Relaxed point defects in TiGeTe6 (C2/m)

Each is one defect in a periodic cell, named by the atoms that it adds and removes. Nearby atoms may have rearranged, and its site needn't be the most stable one. Unless it was free, the lattice is the bulk crystal's, which may come from another functional.

One interstitial H atom (Ge10HTe60Ti10, charge +1), loosely relaxed in r2SCAN+rVV10:
81
Lattice="-7.1444 9.7897 0.0392 -7.1444 -9.7897 0.0392 -4.4565 0 17.0584" pbc="T T T"
Te -5.022 -3.952 0.363
Te -12.257 -1.956 0.41
Te -4.995 -0.006 0.359
Te -12.272 1.955 0.409
Te -5.021 3.937 0.367
H -7.975 -0.141 0.868
Te -6.332 -1.98 2.045
Te -6.341 1.965 2.049
Te -6.437 -5.865 2.062
Te -13.598 -0.007 2.085
Te -6.43 5.86 2.053
Te -10.557 -5.868 3.132
Te -10.596 -1.959 3.096
Te -3.386 -0.007 3.124
Te -10.602 1.944 3.088
Te -10.556 5.851 3.136
Te -7.082 -7.823 4.399
Te -7.055 -3.912 4.399
Te -7.042 -0.004 4.381
Te -7.059 3.902 4.39
Te -7.082 7.818 4.394
Ti -12.074 -3.919 4.499
Ti -4.904 -1.968 4.481
Ti -12.094 -0.007 4.491
Ti -4.905 1.953 4.479
Ti -12.074 3.901 4.502
Te -10.504 -1.956 5.929
Te -3.34 -0.004 5.939
Te -10.5 1.944 5.925
Te -10.496 -5.871 5.964
Te -10.494 5.861 5.965
Ge -12.935 -3.932 7.001
Ge -5.791 -1.961 6.977
Ge -12.941 -0.003 6.998
Ge -5.79 1.952 6.976
Ge -12.931 3.921 7.006
Te -7.413 -3.918 7.949
Te -7.418 -0.002 7.939
Te -7.414 3.912 7.948
Te -14.56 -1.962 7.975
Te -14.557 1.958 7.986
Te -11.314 -3.923 9.208
Te -4.178 -1.956 9.183
Te -11.312 -0.001 9.195
Te -4.179 1.96 9.183
Te -11.307 3.926 9.208
Ge -5.809 0.003 10.149
Ge -5.799 -3.91 10.154
Ge -12.923 -1.967 10.165
Ge -12.912 1.974 10.171
Ge -5.803 3.916 10.154
Te -8.244 -5.874 11.184
Te -8.249 -1.961 11.187
Te -15.371 0.012 11.151
Te -8.254 1.963 11.187
Te -8.25 5.878 11.174
Ti -6.694 -3.909 12.658
Ti -13.841 -1.966 12.651
Te -11.716 -0.004 12.747
Ti -6.696 0.007 12.651
Ti -13.825 1.98 12.661
Ti -6.699 3.922 12.656
Te -11.711 -7.825 12.797
Te -11.695 -3.902 12.789
Te -11.685 3.905 12.795
Te -11.708 7.831 12.79
Te -15.499 0.009 13.875
Te -8.199 -5.869 14.022
Te -8.22 -1.949 14.011
Te -8.226 1.961 14.009
Te -8.21 5.882 14.012
Te -12.377 -1.992 15.061
Te -5.255 0.011 15.095
Te -12.349 2.021 15.074
Te -12.393 5.912 15.149
Te -12.403 -5.883 15.15
Te -13.777 -3.901 16.774
Te -6.627 -1.954 16.756
Te -13.698 0.012 16.843
Te -6.623 1.963 16.756
Te -13.752 3.916 16.775

One interstitial H atom (Ge10HTe60Ti10, charge -1), loosely relaxed in r2SCAN+rVV10:
81
Lattice="-7.1444 9.7897 0.0392 -7.1444 -9.7897 0.0392 -4.4565 0 17.0584" pbc="T T T"
Te -4.898 -0.009 0.302
Te -4.998 3.916 0.329
Te -5.078 -3.883 0.361
Te -12.062 -1.959 0.35
Te -12.218 1.902 0.395
Te -6.443 -5.89 1.958
Te -6.342 1.941 1.968
Te -6.359 5.881 1.962
Te -6.444 -1.946 2.076
Te -13.595 -0.02 2.119
Te -3.478 -0.034 3.035
Te -10.554 -5.884 3.102
Te -10.618 -1.936 3.071
Te -10.641 1.955 3.126
Te -10.623 5.849 3.126
Te -7.171 -7.946 4.259
Te -7.163 -3.815 4.255
Te -7.053 3.909 4.321
Te -7.073 0.025 4.377
Ti -4.93 1.95 4.432
Te -7.084 7.788 4.377
Ti -12.075 -3.923 4.463
Ti -4.952 -1.963 4.455
Ti -12.107 -0.022 4.499
Ti -12.208 3.91 4.516
H -6.564 -5.882 5.387
Te -10.502 -5.876 5.931
Te -10.531 -1.966 5.938
Te -3.389 -0.006 5.908
Te -10.51 5.866 5.947
Te -10.532 1.951 5.952
Ge -5.799 1.948 6.94
Ge -12.943 -3.91 6.976
Ge -5.802 -1.971 6.962
Ge -12.954 0 7.006
Ge -12.846 3.913 7.117
Te -7.424 -0.001 7.929
Te -7.424 3.919 7.91
Te -7.41 -3.933 7.954
Te -14.577 -1.965 7.975
Te -14.552 1.97 7.998
Te -11.327 -3.918 9.192
Te -4.179 -1.956 9.161
Te -11.327 -0.002 9.199
Te -4.182 1.96 9.154
Te -11.217 3.924 9.395
Ge -5.805 0.006 10.133
Ge -5.807 3.918 10.12
Ge -5.784 -3.914 10.156
Ge -12.951 -1.96 10.174
Ge -12.924 1.965 10.195
Te -8.24 -5.871 11.201
Te -8.233 -1.957 11.193
Te -15.382 0.008 11.237
Te -8.226 1.958 11.182
Te -8.234 5.883 11.19
Ti -6.664 0.004 12.641
Ti -6.66 3.925 12.639
Te -11.676 -7.841 12.747
Te -11.679 -3.896 12.748
Ti -6.674 -3.905 12.655
Ti -13.814 -1.947 12.682
Ti -13.81 1.961 12.692
Te -11.677 0.006 12.763
Te -11.68 3.922 12.769
Te -11.678 7.834 12.771
Te -8.178 -5.872 14.032
Te -8.173 -1.946 14.029
Te -8.166 1.971 14.018
Te -8.163 5.877 14.027
Te -15.311 0.01 14.078
Te -12.339 -5.878 15.116
Te -12.356 -1.939 15.116
Te -5.219 -0.01 15.084
Te -12.352 1.976 15.13
Te -12.356 5.867 15.134
Te -6.621 -1.959 16.748
Te -6.609 1.969 16.718
Te -13.731 -3.921 16.761
Te -13.737 0.011 16.792
Te -13.733 3.917 16.798

One interstitial H atom (Ge10HTe60Ti10, atomic moments summing to 0.7 μB), loosely relaxed in r2SCAN+rVV10:
81
Lattice="-7.1444 9.7897 0.0392 -7.1444 -9.7897 0.0392 -4.4565 0 17.0584" pbc="T T T"
Te -4.954 0.001 0.317
Te -5.006 3.916 0.33
Te -5.05 -3.903 0.353
Te -12.098 -1.969 0.355
Te -12.198 1.929 0.394
Te -6.437 -5.886 1.957
Te -6.424 -1.945 2.026
Te -6.358 1.952 1.98
Te -6.368 5.868 1.98
Te -13.568 -0.034 2.068
Te -3.454 -0.016 3.044
Te -10.56 -5.886 3.109
Te -10.601 -1.952 3.083
Te -10.635 1.959 3.102
Te -10.63 5.848 3.101
Te -7.151 -7.921 4.27
Te -7.143 -3.836 4.273
Te -7.064 3.914 4.337
Ti -4.955 -1.955 4.437
Te -7.077 0.021 4.361
Ti -4.935 1.95 4.439
Te -7.083 7.802 4.358
Ti -12.075 -3.924 4.473
Ti -12.105 -0.022 4.481
Ti -12.179 3.908 4.48
H -6.44 -5.887 5.518
Te -10.502 -5.879 5.936
Te -10.524 -1.96 5.938
Te -3.38 -0.008 5.9
Te -10.575 1.966 5.949
Te -10.571 5.855 5.947
Ge -12.946 -3.916 6.981
Ge -5.804 -1.952 6.954
Ge -12.952 -0.015 6.997
Ge -5.798 1.953 6.95
Ge -12.826 3.908 7.159
Te -7.391 -3.936 7.942
Te -7.431 0.004 7.931
Te -7.427 3.919 7.919
Te -14.581 -1.967 7.968
Te -14.541 1.969 7.985
Te -11.327 -3.917 9.19
Te -4.179 -1.951 9.153
Te -11.325 -0.007 9.195
Te -4.175 1.962 9.156
Te -11.223 3.921 9.418
Ge -5.804 0.009 10.131
Ge -5.803 3.918 10.124
Ge -5.791 -3.897 10.163
Ge -12.953 -1.96 10.17
Ge -12.935 1.945 10.199
Te -8.238 -5.871 11.206
Te -8.24 -1.954 11.192
Te -15.391 0.003 11.231
Te -8.233 1.955 11.182
Te -8.24 5.882 11.185
Ti -6.667 0.002 12.639
Ti -6.673 3.922 12.636
Ti -6.678 -3.905 12.658
Ti -13.82 -1.946 12.677
Ti -13.816 1.957 12.693
Te -11.68 -7.84 12.757
Te -11.686 -3.905 12.76
Te -11.681 0.003 12.764
Te -11.686 3.919 12.756
Te -11.68 7.832 12.773
Te -8.176 -5.873 14.035
Te -8.185 -1.943 14.024
Te -8.178 1.964 14.01
Te -8.181 5.879 14.014
Te -15.325 0.006 14.069
Te -12.357 -5.874 15.111
Te -12.365 -1.95 15.11
Te -5.22 0.005 15.079
Te -12.354 1.965 15.129
Te -12.349 5.882 15.132
Te -6.601 -1.959 16.745
Te -6.602 1.964 16.731
Te -13.732 -3.916 16.771
Te -13.735 0.009 16.787
Te -13.716 3.92 16.798

One interstitial Cu atom (CuGe10Te60Ti10, charge +1), relaxed in r2SCAN+rVV10:
81
Lattice="-7.1444 9.7897 0.0392 -7.1444 -9.7897 0.0392 -4.4565 0 17.0584" pbc="T T T"
Te -4.994 -3.922 0.344
Te -4.995 0.029 0.342
Te -12.188 -1.976 0.402
Te -12.141 1.922 0.388
Te -5.042 3.928 0.364
Te -6.364 -5.917 1.965
Te -6.352 -1.927 1.961
Te -6.4 1.946 2.037
Te -6.462 5.869 2.009
Te -13.543 -0.009 2.078
Te -10.605 -5.872 3.024
Te -10.605 -1.986 3.026
Te -3.4 0.03 3.081
Te -10.546 1.913 3.122
Te -10.569 5.868 3.124
Te -6.982 -3.915 4.335
Te -7.051 -7.839 4.361
Ti -4.912 -1.912 4.447
Te -7.052 0.001 4.363
Te -7.089 3.904 4.371
Te -7.086 7.838 4.374
Ti -12.137 -3.929 4.473
Ti -12.066 -0.038 4.503
Ti -4.927 1.977 4.463
Ti -12.061 3.861 4.482
Cu -9.455 -3.929 4.622
Te -3.352 0.016 5.91
Te -10.5 1.942 5.947
Te -10.515 -5.902 5.987
Te -10.517 -1.948 5.988
Te -10.529 5.869 5.957
Ge -12.971 -3.922 7.004
Ge -5.783 -1.95 6.964
Ge -12.973 0.001 7.014
Ge -5.828 1.952 6.977
Ge -12.927 3.902 7
Te -7.393 -3.919 7.942
Te -7.426 0.002 7.941
Te -7.439 3.915 7.948
Te -14.584 -1.962 7.981
Te -14.572 1.957 7.978
Te -11.339 -3.916 9.196
Te -4.173 -1.951 9.169
Te -11.331 -0.006 9.205
Te -4.183 1.964 9.166
Te -11.316 3.907 9.205
Ge -5.799 0.004 10.147
Ge -5.808 3.92 10.147
Ge -5.782 -3.916 10.151
Ge -12.956 -1.957 10.182
Ge -12.945 1.959 10.186
Te -8.237 -5.867 11.191
Te -8.236 -1.958 11.191
Te -15.394 0.005 11.239
Te -8.248 1.956 11.203
Te -8.253 5.876 11.204
Ti -6.676 -3.91 12.65
Ti -6.67 0.009 12.65
Ti -13.821 -1.951 12.688
Ti -13.82 1.959 12.688
Ti -6.678 3.921 12.651
Te -11.675 -7.832 12.771
Te -11.682 -3.914 12.759
Te -11.678 0.001 12.766
Te -11.679 3.91 12.778
Te -11.676 7.837 12.777
Te -8.193 -5.872 14.014
Te -8.193 -1.946 14.014
Te -8.188 1.963 14.024
Te -8.181 5.881 14.03
Te -15.331 0.005 14.065
Te -12.329 -5.867 15.105
Te -12.336 -1.946 15.105
Te -5.205 0.006 15.078
Te -12.357 1.966 15.115
Te -12.353 5.886 15.118
Te -6.58 -1.949 16.743
Te -6.544 1.973 16.749
Te -13.692 -3.912 16.778
Te -13.705 -0.006 16.791
Te -13.721 3.92 16.784

One interstitial Cu atom (CuGe10Te60Ti10, charge +3), loosely relaxed in r2SCAN+rVV10:
81
Lattice="-7.1444 9.7897 0.0392 -7.1444 -9.7897 0.0392 -4.4565 0 17.0584" pbc="T T T"
Te -4.893 -3.927 0.349
Te -4.885 -0.031 0.333
Te -12.01 -1.918 0.377
Te -12.019 1.967 0.402
Te -6.532 1.756 1.795
Te -6.522 6.031 1.757
Te -6.28 -5.895 1.979
Te -6.311 -2.059 1.995
Te -13.458 0.054 2.023
Cu -5.377 3.896 2.518
Te -3.339 -0.002 3.124
Te -10.475 -1.957 3.169
Te -10.44 1.966 3.198
Te -10.453 5.87 3.182
Te -10.168 -5.868 3.323
Te -6.981 -7.835 4.349
Te -6.986 -3.886 4.36
Te -6.98 0.041 4.353
Te -6.978 7.816 4.356
Ti -4.871 -1.957 4.469
Ti -12.011 0.003 4.501
Ti -4.909 1.923 4.527
Ti -12.017 3.923 4.509
Te -6.971 3.927 4.518
Ti -12.061 -3.868 4.556
Te -3.314 0.019 5.938
Te -10.537 -5.861 6.042
Te -10.463 -1.962 5.982
Te -10.468 1.956 6
Te -10.464 5.889 5.99
Ge -12.954 -3.885 7.048
Ge -5.775 -1.96 6.974
Ge -12.932 0.008 6.996
Ge -5.804 1.939 7.016
Ge -12.914 3.923 7.012
Te -7.423 -3.913 7.913
Te -7.436 -0.011 7.935
Te -14.567 1.971 7.946
Te -14.593 -1.933 7.962
Te -7.422 3.924 7.963
Te -4.189 -1.974 9.196
Te -11.35 0.003 9.222
Te -4.184 1.945 9.211
Te -11.342 3.908 9.244
Te -11.333 -3.906 9.252
Ge -5.84 -3.923 10.142
Ge -12.991 -1.943 10.185
Ge -5.831 -0.015 10.157
Ge -12.991 1.957 10.179
Ge -5.81 3.915 10.169
Te -8.306 -5.878 11.164
Te -8.302 -1.947 11.173
Te -15.455 -0.018 11.221
Te -8.268 1.962 11.159
Te -8.276 5.854 11.172
Ti -6.754 -3.916 12.624
Ti -6.721 0.008 12.644
Ti -6.703 3.913 12.649
Ti -13.863 -1.966 12.678
Ti -13.902 1.95 12.665
Te -11.753 -7.848 12.772
Te -11.761 -3.914 12.759
Te -11.77 -0.001 12.762
Te -11.746 3.905 12.796
Te -11.764 7.821 12.784
Te -8.275 -5.871 13.975
Te -8.283 -1.941 13.965
Te -15.428 -0.021 14.011
Te -8.269 1.964 13.974
Te -8.26 5.871 13.981
Te -5.264 0.041 15.139
Te -12.44 1.959 15.074
Te -12.457 5.91 15.081
Te -12.383 -5.869 15.173
Te -12.384 -1.972 15.175
Te -6.705 2 16.737
Te -13.801 -3.945 16.776
Te -6.619 -1.93 16.784
Te -13.749 -0.034 16.818
Te -13.775 3.904 16.794
Te -9.616 3.924 17.056

One interstitial Cu atom (CuGe10Te60Ti10, charge -1), loosely relaxed in r2SCAN+rVV10:
81
Lattice="-7.1444 9.7897 0.0392 -7.1444 -9.7897 0.0392 -4.4565 0 17.0584" pbc="T T T"
Te -12.142 -1.983 0.348
Te -4.576 0.056 0.293
Te -4.97 3.948 0.324
Te -5.057 -3.856 0.356
Te -12.051 1.929 0.374
Te -6.411 -5.872 1.94
Te -6.281 1.91 1.867
Te -6.492 -1.83 2.006
Te -13.518 -0.002 2
Te -6.403 5.865 2.002
Cu -8.307 -3.765 2.193
Te -10.556 -2.026 3.048
Te -10.563 -5.899 3.093
Te -3.413 -0.073 3.086
Te -10.564 1.964 3.091
Te -10.656 5.878 3.067
Te -7.065 -7.882 4.336
Te -7.075 3.878 4.283
Te -7.061 7.819 4.331
Ti -5.022 -1.993 4.447
Ti -12.067 -0.012 4.445
Te -7.115 -0.034 4.387
Ti -4.961 1.9 4.394
Te -7.145 -4.04 4.535
Ti -12.093 -3.947 4.463
Ti -12.126 3.905 4.472
Te -10.537 -5.913 5.919
Te -10.498 -1.987 5.894
Te -10.523 1.948 5.936
Te -10.556 5.859 5.927
Te -3.455 -0.025 5.95
Ge -5.824 1.945 6.917
Ge -12.962 -3.914 6.963
Ge -5.809 -1.966 6.975
Ge -12.948 -0.007 6.961
Ge -12.93 3.904 7.002
Te -14.592 -1.96 7.913
Te -7.439 3.926 7.911
Te -7.416 -3.946 7.974
Te -7.417 -0.006 7.95
Te -14.562 1.934 7.965
Te -4.193 1.977 9.126
Te -11.325 -3.895 9.166
Te -4.177 -1.961 9.164
Te -11.337 -0.002 9.178
Te -11.301 3.905 9.219
Ge -12.962 -1.962 10.142
Ge -5.798 3.928 10.109
Ge -5.775 -3.929 10.155
Ge -5.786 0.014 10.151
Ge -12.946 1.955 10.174
Te -8.232 -5.858 11.211
Te -8.196 -1.938 11.193
Te -15.382 0.019 11.236
Te -8.171 1.971 11.159
Te -8.236 5.876 11.201
Te -11.654 -3.793 12.631
Ti -6.579 3.947 12.645
Te -11.624 -7.792 12.734
Ti -6.638 -3.903 12.652
Ti -13.789 -1.935 12.66
Ti -6.639 0.036 12.666
Ti -13.794 1.966 12.696
Te -11.652 3.918 12.739
Te -11.653 0.02 12.76
Te -11.646 7.874 12.798
Te -8.153 -5.851 14.035
Te -8.147 -1.942 14.02
Te -8.136 2.026 14.022
Te -8.159 5.886 13.98
Te -15.29 0.012 14.087
Te -12.199 -5.941 15.102
Te -12.27 -1.964 15.074
Te -5.217 0.038 15.134
Te -12.306 1.97 15.122
Te -12.287 5.863 15.09
Te -6.547 -1.977 16.732
Te -6.789 1.983 16.733
Te -13.613 -3.956 16.808
Te -13.709 0.004 16.752
Te -13.679 3.929 16.782

One interstitial Cu atom (CuGe10Te60Ti10, atomic moments summing to 0.6 μB), relaxed in r2SCAN+rVV10:
81
Lattice="-7.1444 9.7897 0.0392 -7.1444 -9.7897 0.0392 -4.4565 0 17.0584" pbc="T T T"
Te -5.027 -3.897 0.327
Te -4.72 0.047 0.298
Te -4.974 3.928 0.327
Te -12.122 -1.975 0.359
Te -12.078 1.929 0.361
Te -6.392 -5.898 1.936
Te -6.293 1.927 1.935
Te -6.397 -1.886 1.964
Te -13.495 -0.016 2.016
Te -6.38 5.859 1.991
Cu -8.345 -3.763 2.198
Te -10.532 -5.887 3.086
Te -10.524 -2.003 3.056
Te -3.41 -0.046 3.083
Te -10.558 1.954 3.1
Te -10.618 5.869 3.087
Te -7.059 -7.872 4.343
Te -7.042 3.892 4.305
Te -7.037 7.823 4.337
Ti -4.98 -1.974 4.445
Te -7.073 -0.005 4.364
Ti -4.922 1.924 4.426
Te -7.12 -3.972 4.477
Ti -12.06 -3.937 4.461
Ti -12.059 -0.011 4.466
Ti -12.117 3.9 4.465
Te -10.496 -5.894 5.917
Te -10.482 -1.976 5.903
Te -3.407 -0.019 5.94
Te -10.516 1.959 5.936
Te -10.546 5.86 5.922
Ge -5.807 1.948 6.936
Ge -12.94 -3.92 6.967
Ge -5.809 -1.957 6.965
Ge -12.941 -0.006 6.978
Ge -12.947 3.899 6.989
Te -14.573 -1.972 7.934
Te -7.423 0.004 7.935
Te -7.424 3.928 7.918
Te -7.421 -3.937 7.961
Te -14.569 1.939 7.961
Te -4.187 1.972 9.147
Te -11.32 -3.91 9.183
Te -4.177 -1.958 9.155
Te -11.321 -0.006 9.188
Te -11.315 3.908 9.192
Ge -5.781 -3.924 10.14
Ge -5.795 0.008 10.137
Ge -5.796 3.924 10.125
Ge -12.944 -1.96 10.154
Ge -12.942 1.954 10.164
Te -8.232 -5.866 11.191
Te -8.219 -1.951 11.188
Te -15.375 0.009 11.224
Te -8.209 1.974 11.176
Te -8.258 5.879 11.188
Ti -6.654 -3.909 12.639
Ti -6.658 0.021 12.646
Ti -6.635 3.945 12.649
Te -11.669 -3.857 12.706
Ti -13.8 -1.945 12.669
Ti -13.799 1.97 12.678
Te -11.663 3.915 12.74
Te -11.661 -7.799 12.759
Te -11.671 0.003 12.764
Te -11.663 7.863 12.771
Te -8.24 5.893 13.945
Te -8.166 -5.861 14.016
Te -8.162 -1.949 14.012
Te -8.16 1.99 14.017
Te -15.295 0.021 14.066
Te -12.275 -5.916 15.116
Te -12.308 -1.93 15.101
Te -5.218 0.011 15.093
Te -12.331 1.971 15.115
Te -12.317 5.877 15.092
Te -6.546 -1.97 16.735
Te -6.695 1.958 16.733
Te -13.651 -3.924 16.843
Te -13.718 0.019 16.774
Te -13.685 3.93 16.772

One interstitial Li atom (Ge10LiTe60Ti10, charge +1), loosely relaxed in r2SCAN+rVV10:
81
Lattice="-7.1444 9.7897 0.0392 -7.1444 -9.7897 0.0392 -4.4565 0 17.0584" pbc="T T T"
Te -4.944 -3.916 0.342
Te -5.026 0.015 0.337
Te -5.096 3.91 0.346
Te -12.242 -1.962 0.386
Te -12.174 1.931 0.377
Te -6.305 -5.892 2.003
Te -6.303 -1.958 2.008
Te -6.417 1.928 2.042
Te -6.443 5.862 2.028
Te -13.564 0.009 2.08
Li -8.719 -3.922 2.335
Te -10.636 -5.897 3.052
Te -10.64 -1.949 3.053
Te -3.412 0.009 3.082
Te -10.557 1.931 3.123
Te -10.529 5.866 3.153
Te -7.052 -7.814 4.387
Te -7.051 -0.017 4.389
Te -7.081 3.904 4.376
Te -7.081 7.845 4.376
Ti -12.101 -3.923 4.483
Te -6.993 -3.915 4.462
Ti -4.891 -1.952 4.48
Ti -12.086 0.004 4.504
Ti -4.938 1.94 4.465
Ti -12.038 3.896 4.518
Te -10.511 -5.869 5.916
Te -10.515 -1.967 5.917
Te -3.335 0.01 5.913
Te -10.483 1.942 5.953
Te -10.479 5.871 5.983
Ge -12.952 -3.919 6.995
Ge -5.764 -1.952 6.993
Ge -12.947 0.002 7.012
Ge -5.798 1.947 6.974
Ge -12.911 3.903 7.032
Te -7.391 -3.915 7.949
Te -7.418 -0.009 7.945
Te -7.424 3.91 7.929
Te -14.575 -1.955 7.967
Te -14.565 1.965 7.985
Te -11.315 -3.912 9.188
Te -4.15 -1.951 9.192
Te -11.312 0 9.202
Te -4.162 1.962 9.165
Te -11.296 3.911 9.231
Ge -5.791 0.008 10.147
Ge -5.79 3.919 10.125
Ge -5.777 -3.911 10.156
Ge -12.939 -1.952 10.162
Ge -12.937 1.961 10.186
Te -8.252 5.876 11.126
Te -8.24 -5.865 11.193
Te -8.238 -1.957 11.19
Te -15.39 0.01 11.22
Te -8.245 1.958 11.182
Ti -6.679 0.009 12.646
Ti -6.686 3.917 12.619
Ti -6.673 -3.907 12.651
Ti -13.831 -1.944 12.657
Ti -13.825 1.967 12.684
Te -11.686 -7.823 12.78
Te -11.701 -3.914 12.757
Te -11.689 -0.009 12.775
Te -11.683 3.909 12.789
Te -11.683 7.843 12.791
Te -8.265 5.884 13.908
Te -8.187 -5.863 14.021
Te -8.188 -1.95 14.019
Te -8.183 1.965 14.018
Te -15.328 0.011 14.054
Te -12.392 -5.877 15.099
Te -12.39 -1.938 15.097
Te -5.235 0.014 15.085
Te -12.381 1.967 15.121
Te -12.376 5.884 15.125
Te -13.814 -3.912 16.721
Te -6.58 -1.947 16.761
Te -13.736 0.004 16.795
Te -6.592 1.961 16.762
Te -13.723 3.917 16.804

One interstitial Li atom (Ge10LiTe60Ti10, charge -1), loosely relaxed in r2SCAN+rVV10:
81
Lattice="-7.1444 9.7897 0.0392 -7.1444 -9.7897 0.0392 -4.4565 0 17.0584" pbc="T T T"
Te -4.635 0.06 0.311
Te -5.131 -3.881 0.396
Te -12.259 -1.975 0.393
Te -12.164 1.933 0.415
Te -5.064 3.942 0.358
Te -6.347 1.868 1.914
Te -6.404 -5.905 2.047
Te -6.508 -1.894 2.03
Te -6.503 5.853 2.044
Te -13.61 0.009 2.072
Li -8.638 -3.836 2.334
Te -10.667 -1.967 3.04
Te -10.628 -5.898 3.07
Te -3.431 -0.071 3.079
Te -10.576 1.925 3.104
Te -10.644 5.861 3.083
Te -7.101 3.866 4.324
Te -7.083 -7.868 4.401
Te -7.105 -0.037 4.42
Ti -4.961 1.9 4.417
Te -7.109 7.823 4.386
Ti -12.131 -3.938 4.472
Ti -5.002 -2 4.459
Ti -12.103 -0.005 4.487
Ti -12.072 3.881 4.524
Te -7.065 -4.068 4.598
Te -10.55 -5.898 5.919
Te -10.521 -1.984 5.899
Te -3.424 -0.013 5.948
Te -10.491 1.924 5.949
Te -10.501 5.858 5.933
Ge -5.81 1.936 6.938
Ge -12.972 -3.912 6.975
Ge -5.767 -1.967 6.996
Ge -12.95 -0.001 7.003
Ge -12.89 3.908 7.049
Te -14.591 -1.955 7.94
Te -7.427 3.916 7.921
Te -7.378 -3.942 7.985
Te -7.399 -0.018 7.956
Te -14.551 1.957 7.999
Te -4.179 1.973 9.136
Te -11.32 -3.891 9.16
Te -4.148 -1.958 9.195
Te -11.32 0.01 9.195
Te -11.272 3.913 9.274
Ge -5.79 3.929 10.113
Ge -5.756 -3.918 10.186
Ge -12.949 -1.956 10.154
Ge -5.776 0.015 10.165
Ge -12.93 1.965 10.203
Te -8.169 1.972 11.136
Te -8.231 -5.852 11.214
Te -8.196 -1.934 11.188
Te -15.378 0.033 11.228
Te -8.232 5.891 11.168
Ti -6.596 3.952 12.635
Te -11.637 -7.799 12.738
Ti -6.655 -3.895 12.67
Te -11.659 -3.783 12.65
Ti -13.804 -1.922 12.651
Ti -6.655 0.043 12.672
Ti -13.808 1.974 12.713
Te -11.659 0.042 12.77
Te -11.663 3.933 12.794
Te -11.657 7.876 12.851
Te -8.179 -5.846 14.041
Te -8.181 -1.931 14.018
Te -8.177 2.033 13.999
Te -8.157 5.89 13.976
Te -15.311 0.019 14.089
Te -12.29 -1.962 15.046
Te -12.23 -5.957 15.09
Te -12.332 5.871 15.117
Te -5.273 0.049 15.159
Te -12.346 1.961 15.153
Te -13.671 -3.95 16.682
Te -6.612 -1.96 16.745
Te -6.89 1.985 16.731
Te -13.755 -0.003 16.764
Te -13.722 3.924 16.801

One interstitial Li atom (Ge10LiTe60Ti10, atomic moments summing to 0.6 μB), relaxed in r2SCAN+rVV10:
81
Lattice="-7.1444 9.7897 0.0392 -7.1444 -9.7897 0.0392 -4.4565 0 17.0584" pbc="T T T"
Te -4.782 0.048 0.33
Te -5.058 -3.912 0.368
Te -12.253 -1.959 0.391
Te -12.186 1.93 0.398
Te -5.072 3.934 0.355
Te -6.373 -5.907 2.033
Te -6.397 -1.925 2.012
Te -6.368 1.904 1.973
Te -6.474 5.859 2.034
Te -13.602 0.004 2.073
Li -8.658 -3.845 2.317
Te -10.651 -1.955 3.046
Te -10.614 -5.892 3.067
Te -3.411 -0.03 3.083
Te -10.568 1.93 3.109
Te -10.58 5.855 3.116
Te -7.083 3.883 4.347
Te -7.072 -7.845 4.398
Te -7.067 -0.022 4.393
Ti -4.938 1.922 4.44
Te -7.097 7.829 4.385
Te -7.031 -3.989 4.532
Ti -12.112 -3.93 4.476
Ti -4.939 -1.978 4.464
Ti -12.097 0 4.49
Ti -12.06 3.888 4.521
Te -10.524 -5.882 5.919
Te -10.513 -1.975 5.905
Te -3.382 -0.004 5.937
Te -10.488 1.932 5.944
Te -10.484 5.861 5.949
Ge -12.959 -3.916 6.984
Ge -5.763 -1.961 6.991
Ge -12.946 -0.001 7.004
Ge -5.797 1.942 6.955
Ge -12.902 3.905 7.041
Te -7.403 -0.012 7.947
Te -7.422 3.914 7.925
Te -7.384 -3.93 7.97
Te -14.576 -1.957 7.957
Te -14.553 1.957 7.996
Te -11.319 -3.907 9.178
Te -4.151 -1.957 9.193
Te -11.314 0.004 9.196
Te -4.173 1.964 9.156
Te -11.282 3.911 9.251
Ge -5.793 3.92 10.123
Ge -5.764 -3.918 10.174
Ge -12.937 -1.955 10.162
Ge -5.787 0.009 10.159
Ge -12.928 1.962 10.197
Te -8.242 5.886 11.147
Te -8.232 -5.86 11.202
Te -8.221 -1.947 11.19
Te -15.379 0.022 11.221
Te -8.209 1.966 11.154
Ti -6.652 3.934 12.63
Te -11.684 -3.856 12.711
Ti -6.666 -3.902 12.662
Ti -13.814 -1.932 12.656
Ti -6.678 0.024 12.661
Ti -13.812 1.97 12.701
Te -11.671 -7.814 12.771
Te -11.67 0.018 12.771
Te -11.672 3.923 12.792
Te -11.675 7.864 12.828
Te -8.221 5.896 13.937
Te -8.186 -5.857 14.031
Te -8.197 -1.947 14.017
Te -8.193 1.998 14.005
Te -15.325 0.017 14.067
Te -12.323 -5.91 15.096
Te -12.336 -1.944 15.077
Te -5.27 0.023 15.129
Te -12.356 1.965 15.141
Te -12.359 5.875 15.125
Te -13.747 -3.92 16.701
Te -6.782 1.97 16.74
Te -6.607 -1.962 16.755
Te -13.744 0.004 16.778
Te -13.723 3.914 16.799
